Relaxed structures: RbKMg2H6

One point defect at a time was put into RbKMg2H6: H vacancy (site 2 of 3); K vacancy. The perfect cell has 40 atoms. Its lattice was held, and the atoms relaxed.

RbKMg2H6 (P4/mmm), relaxed in r2SCAN (our DFT code):
{"group": "P4/mmm", "cell": {"a": 4.046, "c": 8.093}, "sites": [["H", "1c", 0.5, 0.5, 0], ["H", "1d", 0.5, 0.5, 0.5], ["H", "4i", 0, 0.5, 0.2564], ["K", "1b", 0, 0, 0.5], ["Mg", "2h", 0.5, 0.5, 0.2551], ["Rb", "1a", 0, 0, 0]]}

RbKMg2H6 (P4/mmm), relaxed in PBEsol (our DFT code):
{"group": "P4/mmm", "cell": {"a": 4.023, "c": 8.048}, "sites": [["H", "1c", 0.5, 0.5, 0], ["H", "1d", 0.5, 0.5, 0.5], ["H", "4i", 0, 0.5, 0.2556], ["K", "1b", 0, 0, 0.5], ["Mg", "2h", 0.5, 0.5, 0.2542], ["Rb", "1a", 0, 0, 0]]}

RbKMg2H6 (P4/mmm), relaxed in OFR2 (VASP):
{"group": "P4/mmm", "cell": {"a": 4.006, "c": 8.016}, "sites": [["H", "1c", 0.5, 0.5, 0], ["H", "1d", 0.5, 0.5, 0.5], ["H", "4i", 0, 0.5, 0.2563], ["K", "1b", 0, 0, 0.5], ["Mg", "2h", 0.5, 0.5, 0.255], ["Rb", "1a", 0, 0, 0]]}

A neutral H vacancy (site 2 of 3) in RbKMg2H6 (P4/mmm), 40-atom cell, spin-polarized, relaxed in r2SCAN (our DFT code):
{"group": "I4/mmm", "cell": {"a": 8.091, "c": 16.187}, "sites": [["H", "2a", 0, 0, 0], ["H", "4c", 0, 0.5, 0], ["H", "4d", 0, 0.5, 0.25], ["H", "4e", 0, 0, 0.2505], ["H", "16n", 0, 0.2495, 0.1221], ["H", "16n", 0, 0.2502, 0.3789], ["K", "8h", 0.2473, 0.2473, 0], ["Mg", "4e", 0, 0, 0.1226], ["Mg", "4e", 0, 0, 0.3763], ["Mg", "8g", 0, 0.5, 0.1224], ["Rb", "8f", 0.25, 0.25, 0.25]]}

A neutral H vacancy (site 2 of 3) in RbKMg2H6 (P4/mmm), 40-atom cell, spin-polarized, relaxed in PBEsol (our DFT code):
{"group": "I4/mmm", "cell": {"a": 8.047, "c": 16.095}, "sites": [["H", "2a", 0, 0, 0], ["H", "4c", 0, 0.5, 0], ["H", "4d", 0, 0.5, 0.25], ["H", "4e", 0, 0, 0.2507], ["H", "16n", 0, 0.2494, 0.1225], ["H", "16n", 0, 0.25, 0.3788], ["K", "8h", 0.2468, 0.2468, 0], ["Mg", "4e", 0, 0, 0.1232], ["Mg", "4e", 0, 0, 0.3762], ["Mg", "8g", 0, 0.5, 0.1229], ["Rb", "8f", 0.25, 0.25, 0.25]]}

A neutral K vacancy in RbKMg2H6 (P4/mmm), 40-atom cell, relaxed in r2SCAN (our DFT code):
{"group": "I4/mmm", "cell": {"a": 8.091, "c": 16.187}, "sites": [["H", "8f", 0.25, 0.25, 0.25], ["H", "8h", 0.2423, 0.2423, 0.5], ["H", "16n", 0, 0.2504, 0.3784], ["H", "16n", 0, 0.2563, 0.1243], ["K", "2b", 0, 0, 0.5], ["K", "4c", 0, 0.5, 0], ["Mg", "16m", 0.2452, 0.2452, 0.12], ["Rb", "4d", 0, 0.5, 0.25], ["Rb", "4e", 0, 0, 0.2502]]}

A neutral K vacancy in RbKMg2H6 (P4/mmm), 40-atom cell, relaxed in PBEsol (our DFT code):
{"group": "I4/mmm", "cell": {"a": 8.047, "c": 16.095}, "sites": [["H", "8f", 0.25, 0.25, 0.25], ["H", "8h", 0.2409, 0.2409, 0.5], ["H", "16n", 0, 0.2499, 0.3777], ["H", "16n", 0, 0.2573, 0.125], ["K", "2b", 0, 0, 0.5], ["K", "4c", 0, 0.5, 0], ["Mg", "16m", 0.2458, 0.2458, 0.1207], ["Rb", "4d", 0, 0.5, 0.25], ["Rb", "4e", 0, 0, 0.2498]]}

A neutral K vacancy in RbKMg2H6 (P4/mmm), 40-atom cell, relaxed in OFR2 (VASP):
{"group": "I4/mmm", "cell": {"a": 8.011, "c": 16.031}, "sites": [["H", "8f", 0.25, 0.25, 0.25], ["H", "8h", 0.2417, 0.2417, 0.5], ["H", "16n", 0, 0.2502, 0.3781], ["H", "16n", 0, 0.2566, 0.1245], ["K", "2b", 0, 0, 0.5], ["K", "4c", 0, 0.5, 0], ["Mg", "16m", 0.2455, 0.2455, 0.1204], ["Rb", "4d", 0, 0.5, 0.25], ["Rb", "4e", 0, 0, 0.25]]}
